Relaxed structures from a DFT study of interstitial Ta in In3AlAs4 (P-43m)

They can include metastable forms and reference structures, such as a clean host or a free molecule. Learned potentials proposed many of the starting structures, and made any amorphous part.

A periodic cell (Al12As48In36Ta, charge +4, atomic moments summing to 0.6 μB), relaxed in r2SCAN+rVV10:
97
Lattice="5.9727 11.9455 5.9727 5.9727 5.9727 -11.9455 -5.9727 11.9455 -5.9727" pbc="T T T"
In 3.008 17.863 -14.693
As 4.511 13.361 -13.363
As 1.372 16.431 -13.321
As 4.56 25.343 -13.34
Al 5.981 11.976 -11.923
In 2.999 14.922 -11.901
Al 0.003 17.947 -11.928
Al 5.978 17.902 -11.906
In 2.995 20.895 -11.894
As 4.535 10.522 -10.55
As 1.426 13.34 -10.503
As -1.485 16.53 -10.549
As 4.542 16.485 -10.5
As 1.429 19.339 -10.5
As 4.553 22.462 -10.505
As 7.344 25.27 -10.47
In 0.095 15.076 -9.094
In 0.014 8.955 -8.957
In 2.99 17.918 -8.951
In 0.013 20.908 -8.956
In 5.973 20.894 -8.961
In 2.987 23.889 -8.967
In 8.96 23.852 -8.951
In 5.935 26.867 -8.954
In 3.006 11.952 -8.934
In 5.97 14.933 -8.949
In 8.919 17.915 -8.947
In 5.88 9.134 -8.821
As 4.558 7.384 -7.427
As 1.458 10.482 -7.411
As 7.474 10.553 -7.362
As -1.372 13.356 -7.375
As 4.566 13.363 -7.397
As 1.438 16.478 -7.374
As 7.384 16.492 -7.396
As 4.548 19.341 -7.407
As 10.481 19.369 -7.41
As 1.437 22.466 -7.411
As 7.395 22.454 -7.4
As 4.533 25.311 -7.398
In 3.032 8.966 -5.968
Al 0.142 11.947 -5.976
Ta -3.037 11.959 -5.976
Al 5.988 11.957 -5.954
In 3.015 14.912 -5.976
In 8.923 14.939 -5.98
In -2.948 15.15 -6.02
Al 0.008 17.933 -5.992
Al 5.955 17.911 -5.975
Al 11.786 17.918 -5.97
In 2.994 20.91 -6.018
In 8.919 20.901 -5.958
Al 5.978 23.894 -5.997
As 1.433 7.411 -4.583
As -1.429 10.529 -4.551
As 4.548 16.478 -4.55
As 1.49 19.322 -4.575
As 4.581 22.432 -4.574
As 4.572 10.514 -4.545
As -4.514 13.364 -4.54
As 1.461 13.378 -4.52
As 7.412 13.375 -4.536
As -1.38 16.527 -4.505
As 10.482 16.476 -4.525
As 7.378 19.341 -4.548
In 3.026 23.959 -3.198
In -0.098 20.774 -3.138
In 2.991 6.024 -2.978
In 3.034 11.943 -2.99
In 0.027 14.922 -2.983
In 5.974 14.928 -2.997
In 2.987 17.87 -2.99
In 8.926 17.937 -2.994
In 0.127 8.86 -2.865
As 1.384 4.585 -1.469
As 4.575 19.308 -1.46
As 4.552 7.42 -1.421
As 1.453 10.557 -1.418
As -1.386 13.401 -1.387
As 4.559 13.379 -1.428
As 1.434 16.474 -1.424
As 7.391 16.497 -1.443
As 1.461 22.475 -1.414
In 2.997 8.966 0.01
Al 5.979 11.934 -0.033
In 2.988 14.91 -0.006
In 8.952 14.945 -0.048
Al -0.006 17.877 -0.014
Al 5.974 17.886 0.009
In 3.013 20.678 0.063
As 1.434 7.423 1.435
As 4.544 10.563 1.437
As 1.431 13.375 1.43
As 7.358 13.425 1.39
As 4.532 16.481 1.42
In 2.996 6.021 2.986
In 5.941 14.936 2.983

A periodic cell (Al12As48In36Ta, charge +1, atomic moments summing to 1.3 μB), relaxed in r2SCAN+rVV10:
97
Lattice="5.9727 11.9455 5.9727 5.9727 5.9727 -11.9455 -5.9727 11.9455 -5.9727" pbc="T T T"
In 2.941 17.961 -14.876
As 4.541 13.362 -13.363
As 1.413 16.473 -13.357
Al 0.012 17.933 -11.965
In 2.988 14.923 -11.926
In 3 20.897 -11.932
Al 5.97 23.869 -11.946
As 4.612 10.431 -10.595
As -1.577 16.608 -10.607
As 1.367 13.403 -10.516
As 7.387 13.393 -10.517
As 4.546 16.495 -10.529
As 1.435 19.325 -10.51
As 4.542 22.461 -10.509
In -0.163 15.069 -9.165
In 3.102 11.801 -9.083
In 2.999 5.974 -8.97
In -2.94 11.959 -8.961
In 5.933 14.925 -8.952
In 5.959 20.884 -8.961
In 2.986 23.887 -8.963
In 5.972 26.866 -8.964
In 6.027 8.932 -8.946
In 8.945 11.981 -8.939
In 2.966 17.856 -8.945
In 0.008 20.872 -8.945
Ta 1.52 13.377 -7.495
As 4.552 7.41 -7.415
As 7.407 10.523 -7.39
As -1.32 13.367 -7.394
As 1.416 16.348 -7.395
As 7.397 16.477 -7.413
As 4.531 19.316 -7.409
As 1.43 22.454 -7.412
As 7.39 22.464 -7.415
As 4.554 25.304 -7.407
As 1.361 10.497 -7.333
As 4.524 13.396 -7.331
In 3.012 8.96 -5.964
Al 5.962 11.926 -5.953
In -2.943 14.928 -5.983
In 8.964 14.932 -5.974
Al 0.003 17.846 -5.971
Al 6.007 17.932 -5.996
In 2.977 20.88 -5.99
In 8.938 20.868 -6.032
Al 5.962 23.868 -5.965
Al -0.085 11.787 -5.884
In 3.185 15.079 -5.807
As 1.414 13.374 -4.659
As 1.405 7.431 -4.563
As -4.531 13.375 -4.579
As 7.406 13.368 -4.556
As 1.411 19.328 -4.573
As 4.53 22.448 -4.562
As -1.527 10.491 -4.452
As 4.558 10.501 -4.53
As -1.453 16.505 -4.529
As 10.524 16.49 -4.549
As 7.41 19.353 -4.55
As 4.639 16.613 -4.404
In -0.008 8.956 -2.966
In 2.979 11.956 -3.039
In -0.001 14.931 -3.028
In 6.008 14.888 -2.951
In 0.008 20.903 -2.999
In 5.964 20.907 -3.009
In 2.919 6.038 -2.946
In 2.948 17.99 -2.924
As 1.446 10.53 -1.451
As 1.449 22.476 -1.455
As 1.429 4.521 -1.429
As 4.562 7.374 -1.409
As -1.402 13.388 -1.43
As 4.536 13.354 -1.433
As 1.421 16.474 -1.44
As 7.409 16.5 -1.439
As -1.411 19.354 -1.423
As 4.567 19.372 -1.405
Al 0.03 5.987 -0.018
In 2.996 8.959 -0.007
Al 0.017 11.942 -0.011
Al 5.972 11.92 -0.002
In 2.996 14.93 -0.008
In 8.928 14.886 -0.041
Al 5.976 17.903 0.004
In 2.969 20.902 -0.003
Al 0.01 23.874 -0.011
As 4.54 10.513 1.427
As 1.427 13.379 1.414
As 7.4 13.36 1.428
As 4.541 16.492 1.427
As 1.418 19.337 1.417
In 2.975 11.94 2.972
In 5.968 14.922 2.974
In 2.98 17.923 2.982
As 4.554 13.351 4.525

A periodic cell (Al6As24In18Ta, charge +1, atomic moments summing to 1.3 μB), relaxed in r2SCAN+rVV10:
49
Lattice="-5.9727 -5.9727 5.9727 -5.9727 5.9727 5.9727 -5.9727 0 -11.9455" pbc="T T T"
In -8.937 -0.023 -8.95
As -10.449 -1.57 -7.45
As -7.375 1.407 -7.413
Al -5.914 0.019 -5.985
In -8.936 2.99 -5.994
Al -11.976 5.782 -5.939
In -8.773 -2.823 -5.77
As -10.421 -4.623 -4.665
As -13.215 -1.601 -4.698
As -10.524 1.421 -4.583
As -4.489 1.42 -4.519
As -13.406 4.476 -4.489
As -7.302 -1.272 -4.395
In -14.67 -0.192 -3.2
In -11.856 -3.103 -3.03
In -2.942 -0.058 -2.993
In -11.956 2.936 -2.961
In -5.947 2.959 -2.98
In -5.949 -2.985 -2.936
In -9 0.077 -2.936
As -10.552 -1.437 -1.464
As -10.509 4.53 -1.453
As -4.494 -1.451 -1.39
As -7.39 1.452 -1.409
As -13.423 1.483 -1.315
In -8.987 -2.998 -0.042
Al -11.979 -0.026 0.015
Al -5.94 0.01 -0.022
In -8.981 2.972 0.001
As -7.55 -1.283 1.338
As -13.343 -1.488 1.433
As -10.565 1.444 1.425
As -4.516 1.402 1.438
As -7.413 4.488 1.418
In -6.175 -2.809 2.823
In -14.878 -0.057 2.965
In -9.042 0.06 3.031
In -5.991 2.955 2.966
As -7.277 -4.615 4.501
As -13.378 1.413 4.542
As -4.568 4.512 4.532
As -10.514 -1.447 4.572
As -7.392 1.398 4.561
In -8.938 -3.084 5.901
Al -5.891 -0.056 5.89
Al -11.976 -0.03 6.007
In -8.979 2.91 6.04
As -10.654 1.453 7.482
Ta -10.309 1.315 10.276

A periodic cell (Al6As24In18Ta, charge +1, atomic moments summing to 1.1 μB), relaxed in r2SCAN+rVV10:
49
Lattice="-5.9727 -5.9727 5.9727 -5.9727 5.9727 5.9727 -5.9727 0 -11.9455" pbc="T T T"
As -7.432 -1.406 -10.472
As -7.448 1.38 -7.369
As -10.534 4.465 -7.365
As -10.531 -1.501 -7.326
In -8.748 -2.967 -5.984
Al -11.938 0.126 -5.967
In -8.887 3.027 -5.95
Al -11.93 5.898 -5.953
Al -5.977 0.011 -5.944
As -10.525 -4.428 -4.616
As -10.464 1.499 -4.568
As -7.375 -1.374 -4.47
As -4.621 1.521 -4.541
As -13.177 -1.162 -4.298
In -9.028 0.011 -2.983
In -3.192 0.017 -2.975
In -11.952 2.975 -3.003
In -6.073 3.033 -2.964
In -5.981 -2.983 -2.95
In -11.959 -3.01 -2.827
As -13.379 1.38 -1.503
As -7.468 -4.485 -1.412
As -10.51 -1.414 -1.374
As -7.479 1.45 -1.434
As -10.565 4.542 -1.415
As -4.616 -1.423 -1.345
Al -11.954 0.04 0.007
Al -6.075 0.036 0.014
In -8.978 3.018 0.026
In -8.969 -2.947 0.051
As -13.402 -1.334 1.443
As -10.539 1.463 1.448
As -4.671 1.455 1.447
As -7.486 -1.359 1.477
As -7.502 4.614 1.483
In -5.949 -2.931 2.827
In -3.056 0.06 2.949
In -14.988 0.025 3.034
In -6.08 3.023 2.998
In -9.078 -0.007 3.062
As -7.234 -4.728 4.34
As -7.457 1.429 4.535
As -10.661 -1.396 4.608
Ta -6.411 -2.975 5.973
In -9.096 -2.921 6.033
Al -12.065 0.054 6.002
In -8.928 3.027 5.963
As -10.514 1.459 7.328
In -9.139 0.008 8.985

A periodic cell (Al12As48In36Ta, charge +2, atomic moments summing to 0.6 μB), relaxed in r2SCAN+rVV10:
97
Lattice="5.9727 11.9455 5.9727 5.9727 5.9727 -11.9455 -5.9727 11.9455 -5.9727" pbc="T T T"
As 1.4 19.307 -16.465
In 0.033 14.944 -14.92
In 2.997 17.918 -14.919
In 2.97 23.86 -14.924
As 4.552 13.378 -13.355
As 1.45 16.493 -13.356
As 4.544 19.356 -13.363
As 4.472 25.262 -13.298
Al 5.955 11.926 -11.939
Al 0.077 11.954 -11.938
In 3.003 14.94 -11.931
In -2.969 14.956 -11.925
Al 0.017 17.913 -11.942
Al 5.945 17.926 -11.928
In 2.99 20.909 -11.947
Al 5.973 29.834 -11.927
As 4.552 10.491 -10.515
As 7.348 13.331 -10.467
As 1.468 13.383 -10.497
As -1.386 16.497 -10.48
As 4.539 16.5 -10.493
As 1.46 19.326 -10.51
As 4.606 22.414 -10.526
As 7.414 25.314 -10.501
In 0.059 8.953 -8.965
In 3.016 11.938 -8.956
In 6.059 20.888 -8.963
In 3.148 23.921 -8.976
In 3.023 5.962 -8.943
In 5.973 8.949 -8.947
In 0.013 14.898 -8.935
In 5.946 14.935 -8.936
In 2.992 17.917 -8.915
In 8.967 17.931 -8.936
As 1.27 22.668 -7.547
As 4.559 7.395 -7.382
As 1.437 10.53 -7.408
As 7.391 10.505 -7.382
As -1.446 13.334 -7.423
As 4.553 13.366 -7.378
As 7.452 16.438 -7.408
As 1.431 16.471 -7.378
As 4.676 19.273 -7.434
As 7.445 22.457 -7.398
As 4.601 25.347 -7.349
In -2.98 8.945 -5.954
In 2.968 8.949 -6.007
Al -0.011 11.93 -5.981
Al 5.989 11.944 -5.959
In -3.031 14.838 -5.984
In 2.986 14.905 -5.954
Al 6.064 17.877 -5.963
In 3.223 20.854 -6.008
In 8.984 20.877 -5.98
Al 0.036 5.965 -5.949
In 8.934 14.903 -5.901
Al -0.072 17.754 -5.934
Ta 0.5 20.853 -5.948
As 4.478 10.547 -4.585
As 4.598 16.454 -4.573
As 4.629 22.474 -4.552
As 1.445 7.422 -4.521
As -1.436 10.519 -4.546
As 7.413 13.326 -4.482
As 1.402 13.37 -4.549
As -1.521 16.394 -4.533
As 10.524 16.465 -4.534
As 7.446 19.326 -4.536
As 1.241 19.105 -4.318
In 5.93 8.969 -3.146
In 0.024 3.01 -2.993
In 2.972 5.945 -3
In -2.959 5.983 -2.976
In -0.03 8.956 -2.99
In 2.962 11.967 -2.987
In 0.004 14.927 -2.976
In 6.002 14.921 -2.959
In 2.993 23.857 -3.04
In 3.149 17.86 -2.92
In -0.082 20.901 -2.783
As 1.372 10.557 -1.457
As 1.433 16.518 -1.453
As 1.451 4.547 -1.399
As 4.458 13.449 -1.437
As 7.423 16.494 -1.417
As 4.608 19.379 -1.394
As 1.459 22.471 -1.417
As 4.585 7.494 -1.325
In 2.791 8.956 0.008
Al 5.903 12.091 -0.032
In 2.956 14.995 0.017
Al 0.034 17.914 0.012
As 4.589 10.419 1.345
As 1.471 13.346 1.403
As 7.406 13.382 1.42
As 4.559 16.504 1.435
As 4.595 13.359 4.529

A periodic cell (Al6As24In18Ta, charge +2, atomic moments summing to 0.7 μB), relaxed in r2SCAN+rVV10:
49
Lattice="-5.9727 -5.9727 5.9727 -5.9727 5.9727 5.9727 -5.9727 0 -11.9455" pbc="T T T"
As -7.437 1.388 -7.387
Al -5.959 0.021 -5.955
In -8.953 2.944 -5.924
Al -11.968 5.841 -5.889
In -8.813 -2.879 -5.762
As -10.505 -4.576 -4.537
As -10.563 1.403 -4.539
As -4.544 1.422 -4.485
As -7.344 -1.329 -4.409
In -14.838 -0.256 -3.054
In -11.966 -3.043 -2.962
In -2.979 -0.057 -2.971
In -11.978 2.972 -2.977
In -5.992 2.991 -2.964
In -5.971 -2.999 -2.914
In -9.034 0.023 -2.924
As -10.599 -1.431 -1.422
As -4.534 -1.441 -1.374
As -13.482 1.425 -1.427
As -7.438 1.453 -1.426
As -10.557 4.53 -1.416
In -9.052 -3.024 -0.029
Al -12.027 -0.011 0.02
Al -5.979 0.04 -0.033
In -9.007 2.972 0.01
As -7.594 -1.281 1.302
As -13.398 -1.454 1.45
As -10.601 1.447 1.424
As -7.439 4.5 1.443
As -1.485 -1.471 1.467
As -4.555 1.395 1.455
In -6.227 -2.765 2.793
In -14.913 -0.057 3.031
In -3.024 -0.055 3.019
In -9.082 0.043 3.025
In -6.035 2.936 2.971
As -7.356 -4.535 4.514
Ta -4.555 -4.481 4.47
As -4.587 -1.564 4.545
As -10.563 -1.424 4.593
As -13.393 1.421 4.588
As -7.447 1.395 4.564
As -4.588 4.469 4.571
In -9.005 -3.037 5.947
Al -5.986 -0.03 5.953
In -8.994 2.935 6.032
Al -11.99 -0.015 6.054
As -7.36 -1.545 7.326
As -10.58 1.438 7.56

A periodic cell (Al12As48In36Ta, charge +2, atomic moments summing to 0.7 μB), relaxed in r2SCAN+rVV10:
97
Lattice="5.9727 11.9455 5.9727 5.9727 5.9727 -11.9455 -5.9727 11.9455 -5.9727" pbc="T T T"
In 2.984 11.976 -14.909
As 1.425 16.46 -13.386
As 4.532 25.298 -13.357
In 3.004 14.926 -11.951
Al 0.038 17.93 -11.978
In 2.962 20.846 -12.026
In 3 8.951 -11.94
In -2.813 15.077 -11.768
As 4.66 22.324 -10.647
As 4.547 10.511 -10.52
As 1.435 13.364 -10.543
As 4.558 16.485 -10.526
As 1.437 19.354 -10.522
As 7.392 25.324 -10.513
As -1.32 16.591 -10.394
In 3.178 23.709 -9.135
In 5.962 8.945 -8.963
In 2.996 11.936 -8.968
In 5.978 14.918 -8.974
In 3.008 17.918 -8.982
In 6.053 20.858 -8.959
In 5.938 26.867 -8.964
In 0.018 8.93 -8.946
In 0.047 14.88 -8.926
In 8.949 17.932 -8.921
As 4.536 7.373 -7.411
As 1.438 10.511 -7.416
As 7.399 10.522 -7.415
As -1.426 13.361 -7.397
As 4.572 13.355 -7.405
As 1.442 16.505 -7.424
As 7.401 16.463 -7.395
As 4.548 19.365 -7.426
As 1.431 22.529 -7.414
As 7.409 22.467 -7.401
As 4.469 25.294 -7.391
In 2.979 8.934 -5.998
Al -5.947 11.946 -5.979
Al 0.004 11.913 -5.977
Al 5.971 11.912 -5.956
In -2.973 14.924 -5.969
In 2.946 14.874 -6.036
Al 0.007 17.902 -5.976
Al 5.998 17.942 -6.014
In 3.01 20.927 -5.976
Al 5.962 23.858 -5.959
In 8.96 14.916 -5.941
As 4.406 16.599 -4.674
As 1.425 7.382 -4.574
As -1.428 10.502 -4.554
As 4.53 10.498 -4.567
As 1.426 13.359 -4.553
As 10.525 16.489 -4.561
As 1.409 19.386 -4.578
As 7.393 13.349 -4.462
As -4.54 13.376 -4.546
As -1.423 16.49 -4.549
As 7.409 19.326 -4.543
As 4.559 22.444 -4.528
In 5.796 15.107 -3.175
In 0.01 8.951 -3.007
In 5.971 8.976 -3.015
In -2.994 11.919 -3.006
In 3.016 11.944 -3.011
In -0.005 14.916 -3.004
In 8.961 17.873 -2.994
In 2.942 17.985 -2.976
In -0.003 20.886 -2.951
In 3.006 23.881 -3.002
In 2.965 6.033 -2.942
As 1.452 10.522 -1.461
As -1.414 13.335 -1.46
Ta 7.458 13.443 -1.523
As 1.447 16.469 -1.459
As 1.445 4.53 -1.437
As -1.402 7.405 -1.427
As 4.582 7.428 -1.42
As 4.626 13.359 -1.425
As 7.399 16.386 -1.426
As 4.565 19.32 -1.419
As 1.443 22.466 -1.442
Al 0.005 5.948 -0.007
In 2.963 8.937 -0.024
Al 0.014 11.921 -0.019
In 3.025 14.943 -0.004
Al 0.051 17.924 -0.038
Al 5.968 17.862 0.011
In 2.997 20.894 -0.005
Al 5.894 11.828 0.107
As 1.423 7.387 1.413
As 1.469 13.347 1.386
As 7.393 13.363 1.365
As 4.528 16.5 1.446
As 4.476 10.454 1.491
In 2.987 5.971 2.971
In 5.969 14.947 2.97
As 4.571 13.378 4.539

A periodic cell (Al6As24In18Ta, charge +3, atomic moments summing to 1.2 μB), relaxed in r2SCAN+rVV10:
49
Lattice="-5.9727 -5.9727 5.9727 -5.9727 5.9727 5.9727 -5.9727 0 -11.9455" pbc="T T T"
As -7.375 1.35 -7.438
In -8.971 -2.794 -5.962
Al -5.946 -0.001 -5.955
In -8.956 2.821 -6.014
As -10.517 -4.515 -4.556
As -4.534 1.45 -4.57
As -7.336 -1.427 -4.52
As -10.506 1.37 -4.529
In -11.857 3.044 -3.085
In -8.903 -0.011 -2.994
In -3 -0.003 -3.006
In -12.002 -2.934 -2.888
In -5.888 2.89 -2.874
As -10.442 -1.443 -1.453
As -4.532 -1.431 -1.453
As -13.394 1.424 -1.433
As -7.408 1.4 -1.405
As -10.526 4.499 -1.395
In -8.915 -2.992 0.012
Ta -14.884 -0.022 -0.011
Al -11.781 -0.026 0.01
Al -5.951 -0.027 -0.006
Al -0.069 0.005 -0.014
In -8.916 2.977 0.009
As -13.31 -1.436 1.412
As -7.364 -1.444 1.42
As -10.462 1.439 1.44
As -4.511 1.428 1.394
As -7.394 4.58 1.411
In -2.992 -0.014 2.94
In -6.08 2.882 2.864
In -5.967 -3.015 2.962
In -8.91 -0.023 2.962
In -11.906 2.963 2.985
In -14.945 0.006 3.125
As -7.394 -4.558 4.497
As -10.481 -1.411 4.522
As -4.564 -1.416 4.479
As -13.336 1.436 4.543
As -4.543 4.523 4.501
As -7.396 1.421 4.554
In -8.946 -3.013 5.919
Al -11.921 -0.014 5.949
Al -5.947 0.002 5.932
In -8.959 2.99 5.927
As -7.333 -1.49 7.33
As -10.512 1.447 7.357
As -7.413 4.523 7.382
In -8.97 -0.079 8.746

A periodic cell (Al6As24In18Ta, charge +5), relaxed in HSE06:
49
Lattice="-5.9727 -5.9727 5.9727 -5.9727 5.9727 5.9727 -5.9727 0 -11.9455" pbc="T T T"
As -7.347 1.37 -7.477
In -8.947 -2.719 -5.986
In -8.94 2.753 -5.987
Al -5.963 0.03 -5.945
As -10.456 -4.565 -4.576
As -4.518 1.459 -4.586
As -7.343 -1.393 -4.499
As -10.538 1.367 -4.501
In -11.827 3.148 -3.145
In -8.898 0.026 -2.967
In -3.021 -0.002 -2.995
In -12.026 -2.825 -2.867
In -5.806 2.872 -2.853
As -4.558 -1.408 -1.454
As -16.425 -1.398 -1.417
As -10.419 -1.426 -1.426
As -13.403 1.412 -1.423
As -7.402 1.451 -1.412
As -10.555 4.491 -1.349
In -8.892 -2.973 0.041
Ta -14.913 0.016 -0.015
Al -11.758 0.025 -0.001
Al -5.961 0 -0.016
Al -0.159 0.021 -0.03
In -8.914 2.978 0.038
As -13.41 -1.395 1.396
As -7.36 -1.409 1.428
As -1.497 -1.427 1.401
As -4.515 1.446 1.381
As -7.406 4.604 1.426
As -10.47 1.451 1.464
In -6.104 2.874 2.822
In -3.019 0.027 2.94
In -5.98 -2.987 2.956
In -8.894 0.001 2.969
In -11.905 2.986 2.983
In -14.925 -0.007 3.241
As -7.417 -4.522 4.478
As -10.483 -1.368 4.518
As -4.576 -1.391 4.47
As -13.314 1.474 4.566
As -7.395 1.466 4.556
In -8.978 -2.999 5.903
Al -5.958 0.03 5.915
In -8.997 3.002 5.904
Al -11.931 -0.013 5.959
As -7.34 -1.481 7.291
As -10.543 1.471 7.35
In -8.936 -0.01 8.682

A periodic cell (Al6As24In18Ta, charge +4, net moment 1 μB), relaxed in HSE06:
49
Lattice="-5.9727 -5.9727 5.9727 -5.9727 5.9727 5.9727 -5.9727 0 -11.9455" pbc="T T T"
As -7.356 1.386 -7.432
In -8.941 -2.752 -5.958
In -8.941 2.8 -5.958
Al -5.955 0.028 -5.921
As -10.49 -4.542 -4.538
As -7.345 -1.395 -4.477
As -10.526 1.387 -4.482
As -4.511 1.458 -4.55
In -11.843 3.124 -3.089
In -3.002 0.006 -2.968
In -12.008 -2.851 -2.855
In -8.902 0.027 -2.947
In -5.828 2.894 -2.849
As -16.458 -1.395 -1.396
As -10.429 -1.419 -1.404
As -4.543 -1.406 -1.427
As -13.358 1.433 -1.402
As -7.397 1.45 -1.389
As -10.533 4.509 -1.342
Ta -14.909 0.027 0.014
Al -11.781 0.03 0.028
Al -5.956 0.002 0.014
Al -0.127 0.031 0.005
In -8.903 -2.965 0.058
In -8.911 2.99 0.057
As -13.373 -1.397 1.431
As -1.478 -1.421 1.435
As -4.507 1.448 1.413
As -7.365 -1.409 1.455
As -10.464 1.459 1.485
As -7.395 4.597 1.456
In -6.07 2.893 2.877
In -5.973 -2.982 2.987
In -8.902 0.007 2.996
In -3.007 0.026 2.975
In -11.902 2.988 3.013
In -14.919 0.01 3.22
As -7.411 -4.513 4.515
As -10.481 -1.373 4.549
As -4.564 -1.391 4.509
As -13.323 1.476 4.591
As -7.391 1.461 4.579
In -8.966 -2.984 5.941
In -8.975 3.01 5.939
Al -11.926 -0.002 5.99
Al -5.957 0.027 5.955
As -7.353 -1.464 7.348
As -10.525 1.478 7.383
In -8.936 0.01 8.759

A periodic cell (Al6As24In18Ta, charge +2, net moment 1 μB), relaxed in HSE06:
49
Lattice="-5.9727 -5.9727 5.9727 -5.9727 5.9727 5.9727 -5.9727 0 -11.9455" pbc="T T T"
In -8.974 0.066 -8.913
As -7.348 1.495 -7.435
As -10.495 -1.348 -7.328
In -8.958 -2.945 -5.937
Al -11.931 0.084 -5.945
Al -5.975 0.085 -5.937
In -8.949 2.892 -5.943
As -7.412 -1.349 -4.554
As -10.554 1.496 -4.451
As -4.546 1.51 -4.522
As -10.747 -4.812 -4.298
In -5.989 -2.914 -3.028
In -11.907 -2.838 -2.951
In -3.034 0.034 -2.96
In -8.931 0.067 -2.971
In -11.966 3.136 -2.962
As -13.132 1.17 -1.604
As -10.341 -1.482 -1.401
As -4.576 -1.403 -1.425
As -16.438 -1.326 -1.363
As -7.385 1.478 -1.413
As -10.536 4.502 -1.278
Al -11.73 -0.044 -0.023
Al -5.967 0.033 0.031
Ta -14.924 0.291 0.032
In -8.842 -3.013 0.077
Al -0.203 -0.049 0.086
In -8.933 2.942 0.08
As -13.411 -1.328 1.426
As -7.448 4.608 1.446
As -1.593 -1.485 1.464
As -7.354 -1.406 1.487
As -10.499 1.432 1.5
As -4.546 1.476 1.472
In -6.036 3.036 2.948
In -8.896 0.032 3.021
In -11.862 -2.935 3.087
In -5.94 -2.915 3.089
In -14.947 -0.014 3.262
As -7.401 -4.542 4.538
As -10.456 -1.361 4.593
As -13.289 1.472 4.563
As -7.382 1.509 4.582
In -8.97 -3.032 5.953
Al -11.94 0.006 6.006
In -9.06 2.959 5.953
As -7.369 -1.473 7.315
As -10.586 1.472 7.444
In -8.925 -0.009 8.747

A periodic cell (Al6As24In18Ta, charge +1, net moment 2 μB), relaxed in HSE06:
49
Lattice="-5.9727 -5.9727 5.9727 -5.9727 5.9727 5.9727 -5.9727 0 -11.9455" pbc="T T T"
As -7.319 -1.364 -10.461
As -7.401 1.436 -7.428
In -8.985 -3.026 -6.032
Al -5.952 0.025 -6.007
In -8.983 2.968 -6.011
As -13.346 -1.48 -4.558
As -7.493 -1.362 -4.641
As -10.551 1.422 -4.595
As -4.535 1.456 -4.564
As -10.481 -4.561 -4.539
In -6.085 -2.776 -3.071
In -11.915 -3.006 -2.996
In -8.994 0.043 -3.001
In -2.949 0.046 -3.037
In -11.923 2.95 -2.973
As -4.528 -1.327 -1.464
As -10.507 -1.425 -1.449
As -13.37 1.397 -1.445
As -7.425 1.462 -1.448
As -10.507 4.528 -1.43
In -8.952 -3.043 -0.103
Al -11.951 -0.037 0.018
Al -5.963 0.056 -0.043
In -9.031 2.928 0.03
As -7.27 -1.571 1.269
As -13.387 -1.48 1.39
As -4.549 1.466 1.406
As -10.544 1.361 1.522
As -7.466 4.437 1.478
In -8.768 -0.181 2.76
In -5.885 -3.045 2.935
In -11.94 -2.952 2.978
In -14.897 -0.063 2.957
In -3.003 0.036 2.965
In -6.002 2.936 3.027
As -7.383 -4.515 4.507
As -4.539 -1.433 4.499
As -10.503 -1.331 4.506
As -13.311 1.328 4.534
As -7.499 1.354 4.518
Ta -10.464 1.505 4.455
As -4.551 4.537 4.508
In -8.957 -2.95 5.931
Al -6.012 -0.042 5.941
In -8.867 3.191 6.025
Al -12.042 -0.127 6.077
As -10.483 1.344 7.311
In -8.919 -0.056 8.917
Al -11.913 0.031 11.904

A periodic cell (Al6As24In18Ta, net moment 1 μB), relaxed in HSE06:
49
Lattice="-5.9727 -5.9727 5.9727 -5.9727 5.9727 5.9727 -5.9727 0 -11.9455" pbc="T T T"
As -7.41 1.409 -7.483
As -10.442 -1.449 -7.25
Al -5.886 0.098 -6.049
In -9.008 2.821 -6.012
Al -11.945 0.011 -5.943
In -8.826 -2.905 -5.663
As -7.24 -1.233 -4.502
As -10.583 1.459 -4.456
As -10.996 -4.878 -4.429
In -11.949 -2.948 -2.984
In -5.948 -2.939 -2.987
In -3.075 0.025 -3.041
In -8.908 0.083 -2.988
In -11.886 3.184 -2.947
As -13.267 1.316 -1.555
As -10.387 -1.465 -1.489
As -10.344 4.689 -1.468
As -4.537 -1.402 -1.41
As -7.408 1.483 -1.376
As -16.447 -1.336 -1.343
As -7.216 -4.39 -1.202
Al -0.309 -0.072 -0.053
Al -11.849 -0.05 -0.086
Al -5.966 0.032 0.034
In -8.999 3.016 0.026
In -8.903 -2.909 0.104
Ta -14.845 0.36 0.376
As -13.321 -1.577 1.233
As -10.544 -4.433 1.428
As -10.536 1.423 1.432
As -7.349 -1.375 1.526
As -4.544 1.443 1.488
As -7.437 4.535 1.481
In -3.018 -0.063 3.004
In -8.939 0.061 3.008
In -5.962 3.025 3.031
In -11.947 -2.926 3.067
In -5.941 -2.931 3.117
In -14.641 0.324 3.085
As -7.516 -4.526 4.455
As -10.496 -1.369 4.579
As -7.392 1.464 4.584
In -8.995 -3.018 5.968
In -9.079 2.895 5.974
Al -11.927 -0.027 6.084
As -7.408 -1.478 7.356
As -7.559 4.414 7.393
As -10.582 1.433 7.5
In -8.922 -0.01 8.863

A periodic cell (Al6As24In18Ta, charge -1), relaxed in HSE06:
49
Lattice="-5.9727 -5.9727 5.9727 -5.9727 5.9727 5.9727 -5.9727 0 -11.9455" pbc="T T T"
As -7.381 1.384 -7.531
As -10.381 -1.507 -7.235
Al -5.875 0.091 -6.067
Al -11.933 -0.057 -5.96
In -9.01 2.734 -6.025
In -8.652 -2.957 -5.657
As -10.896 -4.731 -4.641
As -7.221 -1.179 -4.459
As -10.604 1.401 -4.473
In -3.076 0.007 -3.066
In -11.879 -2.97 -2.995
In -5.939 -2.948 -2.995
In -11.875 3.141 -2.953
In -8.96 0.058 -2.942
As -13.316 1.289 -1.695
As -10.334 4.695 -1.511
As -10.506 -1.379 -1.393
As -4.525 -1.409 -1.412
As -7.397 1.466 -1.385
As -16.424 -1.365 -1.346
As -7.25 -4.374 -1.218
Al -0.277 -0.081 -0.074
Al -5.961 0.017 0.033
In -8.955 3.049 -0.005
In -8.931 -2.866 0.075
Al -11.992 0.099 0.067
Ta -14.704 0.328 0.321
As -13.368 -1.689 1.226
As -10.523 -4.446 1.401
As -10.459 1.472 1.445
As -7.333 -1.398 1.53
As -4.533 1.422 1.472
As -7.405 4.542 1.471
In -11.947 -2.952 3.031
In -3.016 -0.093 2.995
In -8.904 0.057 3.009
In -14.618 0.346 3.008
In -5.928 3.017 3.029
In -5.915 -2.951 3.132
As -7.519 -4.55 4.431
As -10.501 -1.375 4.55
As -7.359 1.443 4.588
In -8.999 -3.035 5.937
Al -11.937 -0.013 6.044
In -9.041 2.898 5.967
As -7.4 -1.539 7.336
As -7.52 4.415 7.386
As -10.594 1.44 7.451
In -8.959 -0.054 8.781
